Relaxed point defects in Zr6O2N (Pnnm)

Each is one defect in a periodic cell, named by the atoms that it adds and removes. Nearby atoms may have rearranged, and its site needn't be the most stable one. Unless it was free, the lattice is the bulk crystal's, which may come from another functional.

One O vacancy (N8O15Zr48), relaxed in r2SCAN:
71
Lattice="0 5.6645 -9.8081 0 0 19.6161 10.3739 -11.3289 9.8081" pbc="T T T"
Zr 1.273 3.816 -4.9
Zr 1.286 3.746 -1.659
Zr 6.481 -1.928 -1.64
N 5.187 -2.832 0.018
Zr 3.884 -0.991 0.002
Zr 1.334 1.002 -0.041
N 0.008 2.848 -0.01
Zr 1.28 3.726 1.635
Zr 6.482 -1.921 1.654
Zr 9.071 -6.598 3.298
Zr 6.486 -4.753 3.262
O 2.6 -2.831 3.339
O 7.774 -2.833 3.339
Zr 3.888 -0.912 3.262
Zr 1.303 0.933 3.298
N 7.777 -5.648 4.903
Zr 3.923 -3.832 4.91
Zr 6.451 -1.832 4.91
N 2.597 -0.016 4.903
Zr 1.27 3.824 4.908
Zr 9.068 -6.573 6.55
O 2.594 -2.832 6.481
O 7.78 -2.833 6.481
Zr 1.306 0.909 6.55
Zr 6.494 -4.756 6.561
Zr 3.88 -0.908 6.561
Zr 9.104 -9.412 8.164
O 5.194 -5.665 8.235
Zr 3.897 -3.738 8.161
Zr 6.477 -1.927 8.161
O 0 0 8.221
O 5.179 0 8.235
Zr 1.27 3.748 8.164
Zr 9.051 -6.647 9.808
Zr 6.517 -4.667 9.81
N 5.187 -2.832 9.81
Zr 3.857 -0.997 9.81
Zr 1.323 0.983 9.808
Zr 9.066 -9.362 11.435
O 5.19 -5.668 11.389
O 0 0 11.379
Zr 1.308 3.698 11.435
Zr 3.911 -3.743 11.461
Zr 6.463 -1.922 11.461
Zr 9.075 -6.575 13.063
Zr 6.496 -4.756 13.064
O 2.598 -2.831 13.117
O 7.776 -2.833 13.117
Zr 3.878 -0.909 13.064
Zr 1.299 0.911 13.063
Zr 9.101 -9.481 14.716
N 7.784 -5.663 14.709
Zr 3.916 -3.829 14.714
Zr 6.458 -1.836 14.714
N 2.59 -0.002 14.709
Zr 9.074 -6.571 16.349
O 2.593 -2.828 16.305
O 7.781 -2.837 16.305
Zr 1.3 0.906 16.349
Zr 6.494 -4.757 16.368
Zr 3.88 -0.907 16.368
Zr 9.088 -9.411 17.958
Zr 3.893 -3.736 17.976
O 0 0 18.026
N 10.366 -8.512 19.606
Zr 9.04 -6.667 19.576
Zr 6.49 -4.674 19.618
O 5.184 -5.661 21.198
Zr 9.094 -9.39 21.252
Zr 3.892 -3.743 21.27
Zr 9.104 -9.488 24.524
